Relaxed structures: P-31c Ti6O(0001) on Pnma BaSi2O5(100)

3 cells of Ti6O(0001) on 2 of BaSi2O5(100), with [1-100] along [01-1]; the film is strained by +3.8% and +0.2% in the plane and −0.8% along its normal. The learned potential PET-MAD placed the film on the substrate, for up to three pairs of terminations. DFT then relaxed up to 6 Å on each side of the interface, with the rest of the substrate held and the rest of the film rigid, and the same atoms of each slab alone.

The interface (12 Ba, 69 O, 24 Si and 54 Ti atoms), relaxed in r2SCAN+rVV10:
159
Lattice="4.5807 7.658 0 -4.5807 7.658 0 0 0 48" pbc="T T F"
Ba -1.319 9.575 7.369
Ba 3.262 9.575 7.369
O 1.185 3.424 7.718
O -3.397 8.065 7.715
O 1.184 8.065 7.715
O 1.185 11.082 7.718
O 0.204 5.745 8.69
O 0.204 13.403 8.69
Si 0.653 4.213 8.973
Si -3.927 7.277 8.971
Si 0.653 7.277 8.971
Si 0.653 11.871 8.973
O -0.703 3.428 9.499
O -0.7 8.063 9.5
O 3.881 8.063 9.5
O -0.703 11.086 9.499
O 1.588 4.273 10.323
O -2.988 7.214 10.32
O 1.592 7.214 10.32
O 1.588 11.931 10.323
Si -1.661 3.472 10.823
Si -1.66 8.017 10.823
Si 2.921 8.017 10.823
Si -1.661 11.13 10.823
O -2.103 9.573 11.103
O 2.478 9.573 11.103
O -1.083 4.107 12.143
O -1.083 7.38 12.143
O 3.498 7.38 12.143
O -1.083 11.765 12.143
Ba 0.996 5.744 12.714
Ba 0.996 13.401 12.714
Ba -0.996 1.914 13.889
Ba -0.996 9.572 13.889
O 1.083 3.551 14.459
O -3.498 7.936 14.459
O 1.083 7.936 14.459
O 1.083 11.209 14.459
O -2.433 5.744 15.481
O 2.148 5.744 15.481
Si 1.669 4.201 15.775
Si -2.912 7.286 15.775
Si 1.669 7.286 15.775
Si 1.669 11.859 15.775
O -1.591 3.376 16.271
O -1.591 8.111 16.271
O 2.99 8.111 16.271
O -1.591 11.034 16.271
O 0.7 4.282 17.091
O -3.881 7.205 17.091
O 0.7 7.205 17.091
O 0.7 11.94 17.091
Si -0.622 3.457 17.587
Si -0.622 8.03 17.587
Si 3.959 8.03 17.587
Si -0.622 11.115 17.587
O -0.142 1.914 17.881
O -0.142 9.572 17.881
O -1.207 4.107 18.903
O -1.207 7.38 18.903
O 3.373 7.38 18.903
O -1.207 11.765 18.903
Ba -3.287 5.743 19.473
Ba 1.294 5.744 19.473
Ba -1.294 9.572 20.648
Ba 3.287 9.572 20.648
O -3.333 8.003 21.15
O 1.034 8.011 21.114
O 0.718 3.567 21.307
O 1.502 11.328 21.372
O 0.496 13.466 22.433
O 1.554 5.774 22.453
Si 0.885 7.285 22.51
Si -3.834 7.425 22.531
Si 1.206 4.169 22.68
Si 1.255 12.037 22.758
O 3.873 8.05 22.921
O -0.671 7.159 22.97
O -2.023 11.017 23.119
O -2.113 4.856 23.769
O 1.528 8.029 23.811
O 0.374 11.187 23.814
O -2.971 7.725 23.878
O 0.33 4.154 24.063
O 3.008 10.122 24.138
Si 3.013 8.54 24.229
Si -1.41 7.641 24.363
Si -1.049 10.723 24.417
Si -1.15 3.905 24.714
O -0.972 9.153 24.669
O -1.191 6.718 25.636
O 3.429 7.936 25.633
Ba 0.557 13.539 25.624
Ba 1.514 5.975 25.662
O -1.385 11.555 25.731
O -1.198 4.059 26.319
Ti -1.239 6.212 27.738
Ti 3.376 8.358 27.667
Ti -1.265 11.193 27.778
Ti 0.275 3.564 28.051
Ti 1.831 11.221 28.057
Ti -2.93 8.658 28.182
Ti 0.46 8.689 28.166
Ti 1.729 6.069 28.397
Ti 0.379 13.703 28.399
Ti -1.227 2.64 30.134
Ti -1.226 7.805 30.137
Ti -2.684 10.435 30.23
Ti 0.222 10.451 30.237
Ti -2.621 5.26 30.293
Ti 0.167 5.263 30.294
Ti -4.384 7.863 30.334
Ti 1.931 7.875 30.319
Ti -1.242 12.878 30.291
O -1.224 4.293 31.481
O 3.353 6.9 31.53
O -1.225 9.456 31.452
Ti 0.257 3.454 32.678
Ti -1.256 6.024 32.712
Ti 1.867 6.026 32.704
Ti -2.69 8.582 32.675
Ti 0.248 8.578 32.672
Ti 3.322 8.58 32.746
Ti -1.255 11.126 32.71
Ti 1.883 11.117 32.682
Ti 0.267 13.672 32.697
Ti -1.194 2.709 34.93
Ti -2.801 5.252 34.926
Ti 0.297 5.27 34.9
Ti -4.284 7.822 34.9
Ti -1.195 7.814 34.93
Ti 1.78 7.805 34.926
Ti -2.801 10.358 34.926
Ti 0.297 10.375 34.9
Ti -1.194 12.92 34.93
O 0.293 1.83 36.141
O 0.293 6.935 36.141
O 0.293 12.04 36.141
Ti -1.196 6.044 37.33
Ti 1.778 6.052 37.344
Ti -2.802 8.604 37.344
Ti 3.385 8.597 37.33
Ti -1.196 11.15 37.33
Ti 1.778 11.157 37.344
Ti 0.298 3.496 37.367
Ti 0.298 8.602 37.367
Ti 0.298 13.707 37.367
Ti -1.237 2.757 39.531
Ti -1.237 7.863 39.531
Ti -1.237 12.968 39.531
Ti -2.672 5.226 39.55
Ti 0.216 5.229 39.576
Ti -4.365 7.782 39.576
Ti 1.909 7.778 39.55
Ti -2.672 10.331 39.55
Ti 0.216 10.335 39.576
O -1.236 4.402 40.543
O 3.345 6.955 40.543
O -1.236 9.507 40.543

The strained slab of P-31c Ti6O(0001) alone (9 O and 54 Ti atoms), relaxed in r2SCAN+rVV10:
63
Lattice="4.5807 7.658 0 -4.5807 7.658 0 0 0 25.6" pbc="T T F"
Ti 0.422 3.446 6.614
Ti -1.153 5.967 6.588
Ti 1.855 6 6.604
Ti 3.428 8.522 6.587
Ti -2.726 8.551 6.604
Ti 0.424 8.554 6.614
Ti -1.153 11.073 6.588
Ti 1.855 11.104 6.604
Ti 0.42 13.655 6.615
Ti -1.159 2.653 8.696
Ti -1.158 7.758 8.695
Ti -1.161 12.863 8.696
Ti -2.625 5.182 8.766
Ti 0.332 5.189 8.768
Ti -4.249 7.741 8.768
Ti 1.955 7.735 8.766
Ti -2.626 10.286 8.766
Ti 0.331 10.295 8.769
O -1.146 4.301 9.978
O 3.435 6.854 9.978
O -1.146 9.406 9.978
Ti 0.337 3.409 11.173
Ti -1.173 5.975 11.217
Ti 1.958 5.967 11.181
Ti -2.622 8.518 11.181
Ti 0.337 8.514 11.173
Ti 3.408 8.527 11.217
Ti -1.173 11.08 11.217
Ti 1.959 11.071 11.181
Ti 0.337 13.619 11.173
Ti -1.12 2.651 13.425
Ti -2.727 5.194 13.42
Ti 0.371 5.212 13.394
Ti 1.854 7.747 13.42
Ti -4.209 7.764 13.394
Ti -1.12 7.756 13.425
Ti -2.727 10.3 13.42
Ti 0.371 10.317 13.394
Ti -1.12 12.862 13.425
O 0.368 1.772 14.635
O 0.368 6.877 14.635
O 0.368 11.982 14.635
Ti -1.122 5.986 15.824
Ti 1.853 5.994 15.839
Ti -2.728 8.546 15.839
Ti 3.459 8.539 15.824
Ti -1.122 11.092 15.824
Ti 1.853 11.099 15.839
Ti 0.373 3.438 15.861
Ti 0.373 8.544 15.861
Ti 0.373 13.649 15.861
Ti -1.163 2.7 18.025
Ti -2.598 5.168 18.044
Ti 1.983 7.72 18.044
Ti -1.163 7.805 18.025
Ti -2.598 10.273 18.044
Ti -1.163 12.91 18.025
Ti 0.29 5.171 18.07
Ti -4.29 7.724 18.07
Ti 0.29 10.277 18.07
O -1.162 4.344 19.038
O 3.419 6.897 19.038
O -1.162 9.449 19.038

The interface (12 Ba, 69 O, 24 Si and 54 Ti atoms), relaxed in r2SCAN+rVV10:
159
Lattice="4.5807 7.658 0 -4.5807 7.658 0 0 0 48" pbc="T T F"
Ba -1.319 9.575 7.37
Ba 3.262 9.575 7.37
O 1.185 3.424 7.718
O -3.397 8.065 7.715
O 1.184 8.065 7.715
O 1.185 11.082 7.718
O 0.204 5.745 8.69
O 0.204 13.403 8.69
Si 0.653 4.213 8.973
Si -3.927 7.277 8.972
Si 0.653 7.277 8.972
Si 0.653 11.871 8.973
O -0.703 3.428 9.499
O -0.7 8.063 9.5
O 3.881 8.063 9.5
O -0.703 11.086 9.499
O 1.588 4.273 10.324
O -2.988 7.214 10.32
O 1.592 7.214 10.32
O 1.588 11.931 10.324
Si -1.661 3.472 10.823
Si -1.66 8.017 10.823
Si 2.921 8.017 10.823
Si -1.661 11.13 10.823
O -2.103 9.573 11.103
O 2.478 9.573 11.103
O -1.083 4.107 12.144
O -1.083 7.38 12.144
O 3.498 7.38 12.144
O -1.083 11.765 12.144
Ba 0.996 5.744 12.714
Ba 0.996 13.401 12.714
Ba -0.996 1.914 13.889
Ba -0.996 9.572 13.889
O 1.083 3.551 14.459
O -3.498 7.936 14.459
O 1.083 7.936 14.459
O 1.083 11.209 14.459
O -2.433 5.744 15.481
O 2.148 5.744 15.481
Si 1.669 4.201 15.775
Si -2.912 7.286 15.775
Si 1.669 7.286 15.775
Si 1.669 11.859 15.775
O -1.591 3.376 16.271
O -1.591 8.111 16.271
O 2.99 8.111 16.271
O -1.591 11.034 16.271
O 0.7 4.282 17.091
O -3.881 7.205 17.091
O 0.7 7.205 17.091
O 0.7 11.94 17.091
Si -0.622 3.457 17.587
Si -0.622 8.03 17.587
Si 3.959 8.03 17.587
Si -0.622 11.115 17.587
O -0.142 1.914 17.881
O -0.142 9.572 17.881
O -1.207 4.107 18.903
O -1.207 7.38 18.903
O 3.373 7.38 18.903
O -1.207 11.765 18.903
Ba -3.287 5.743 19.473
Ba 1.294 5.744 19.473
Ba -1.294 9.572 20.648
Ba 3.287 9.572 20.648
O 1.176 3.543 21.2
O 1.174 7.935 21.191
O -3.423 7.956 21.179
O 1.19 11.212 21.204
O 0.147 5.739 22.263
O 0.158 13.411 22.257
Si 0.625 4.187 22.529
Si -3.975 7.315 22.51
Si 0.612 7.296 22.518
Si 0.635 11.86 22.53
O -0.693 8.123 23.041
O 3.869 8.121 23.039
O -0.673 3.367 23.081
O -0.663 11.036 23.072
O 1.629 4.263 23.815
O 1.596 7.23 23.82
O -2.984 7.273 23.803
O 1.632 11.947 23.822
Si -1.657 3.435 24.394
Si -1.657 8.066 24.368
Si 2.909 8.062 24.37
Si -1.639 11.106 24.39
O 2.39 9.578 24.622
O -2.132 9.587 24.654
O -1.145 7.288 25.644
O -1.137 4.16 25.698
O 3.443 7.319 25.655
O -1.128 11.868 25.678
Ba 0.928 5.741 25.905
Ba 0.938 13.446 25.898
O 1.291 7.07 28.332
O -3.286 9.621 28.294
O 1.297 12.247 28.319
Ti -0.145 1.113 29.242
Ti -1.776 3.754 29.173
Ti -1.814 8.78 29.201
Ti -0.156 11.381 29.238
Ti 1.279 3.601 29.304
Ti 2.778 6.238 29.285
Ti 1.281 8.737 29.291
Ti -3.296 6.202 29.432
Ti -0.137 6.223 29.353
Ti 2.838 7.988 31.433
Ti -1.723 10.536 31.421
Ti -0.284 2.875 31.453
Ti -1.737 5.426 31.47
Ti 1.36 5.438 31.506
Ti -3.222 8.037 31.503
Ti -0.278 7.988 31.465
Ti 1.364 10.573 31.454
Ti -0.277 13.075 31.503
O -1.75 7.102 32.696
O 2.824 9.651 32.681
O -1.753 12.191 32.695
Ti -0.269 1.119 33.903
Ti -1.739 3.662 33.923
Ti 1.348 3.67 33.897
Ti -3.233 6.223 33.897
Ti -0.269 6.224 33.903
Ti 2.841 6.214 33.923
Ti -1.739 8.767 33.923
Ti 1.348 8.775 33.897
Ti -0.269 11.329 33.903
Ti -0.169 2.873 36.139
Ti 1.302 5.443 36.117
Ti -3.278 7.996 36.117
Ti -0.169 7.978 36.139
Ti 1.302 10.548 36.117
Ti -0.169 13.084 36.139
Ti -1.781 5.431 36.153
Ti 2.8 7.984 36.153
Ti -1.781 10.537 36.153
O 1.31 7.109 37.359
O -3.27 9.662 37.359
O 1.31 12.214 37.359
Ti -1.788 3.662 38.55
Ti 2.792 6.215 38.55
Ti -1.788 8.768 38.55
Ti -0.167 1.119 38.557
Ti 1.303 3.662 38.594
Ti -3.278 6.214 38.594
Ti -0.167 6.224 38.557
Ti 1.303 8.767 38.594
Ti -0.167 11.329 38.557
Ti -0.238 2.878 40.725
Ti -1.71 5.427 40.717
Ti -0.238 7.983 40.725
Ti 2.87 7.98 40.717
Ti -1.71 10.533 40.717
Ti -0.238 13.089 40.725
Ti 1.323 5.442 40.751
Ti -3.258 7.995 40.751
Ti 1.323 10.547 40.751

The strained slab of P-31c Ti6O(0001) alone (9 O and 54 Ti atoms), relaxed in r2SCAN+rVV10:
63
Lattice="4.5807 7.658 0 -4.5807 7.658 0 0 0 25.6" pbc="T T F"
O 1.308 7.086 6.591
O -3.272 9.639 6.591
O 1.308 12.191 6.591
Ti -1.802 3.719 7.54
Ti 2.779 6.272 7.54
Ti -1.802 8.824 7.54
Ti -0.143 1.162 7.558
Ti 1.287 3.639 7.578
Ti -3.294 6.192 7.578
Ti -0.143 6.267 7.558
Ti 1.287 8.745 7.578
Ti -0.143 11.373 7.558
Ti -1.743 5.465 9.722
Ti 2.838 8.018 9.722
Ti -1.743 10.57 9.722
Ti -0.262 2.899 9.759
Ti 1.357 5.473 9.765
Ti -3.224 8.025 9.765
Ti -0.262 8.004 9.759
Ti 1.357 10.578 9.765
Ti -0.262 13.109 9.759
O -1.748 7.126 10.972
O 2.833 9.679 10.972
O -1.748 12.231 10.972
Ti -0.266 1.147 12.184
Ti -1.736 3.69 12.205
Ti 1.351 3.698 12.179
Ti 2.844 6.242 12.205
Ti -3.23 6.25 12.179
Ti -0.266 6.252 12.184
Ti -1.736 8.795 12.205
Ti 1.351 8.803 12.179
Ti -0.266 11.357 12.184
Ti -0.166 2.901 14.421
Ti -1.778 5.459 14.434
Ti 1.305 5.471 14.399
Ti -3.275 8.024 14.399
Ti -0.166 8.006 14.421
Ti 2.803 8.012 14.434
Ti -1.778 10.565 14.434
Ti 1.305 10.576 14.399
Ti -0.166 13.112 14.421
O 1.314 7.137 15.641
O -3.267 9.69 15.641
O 1.314 12.242 15.641
Ti -0.164 1.146 16.839
Ti -1.785 3.69 16.832
Ti 2.796 6.243 16.832
Ti -0.164 6.252 16.839
Ti -1.785 8.796 16.832
Ti -0.164 11.357 16.839
Ti 1.306 3.69 16.875
Ti -3.275 6.242 16.875
Ti 1.306 8.795 16.875
Ti -0.235 2.906 19.007
Ti -1.707 5.455 18.999
Ti 1.326 5.47 19.032
Ti -3.255 8.022 19.032
Ti -0.235 8.011 19.007
Ti 2.873 8.008 18.999
Ti -1.707 10.56 18.999
Ti 1.326 10.575 19.032
Ti -0.235 13.117 19.007
